Relaxed crystal structures

RuTe2 (P-3m1), relaxed in r2SCAN+rVV10:
{"group": "P-3m1", "cell": {"a": 3.816, "c": 5.685}, "sites": [["Ru", "1a", 0, 0, 0], ["Te", "2d", "1/3", "2/3", 0.2578]]}
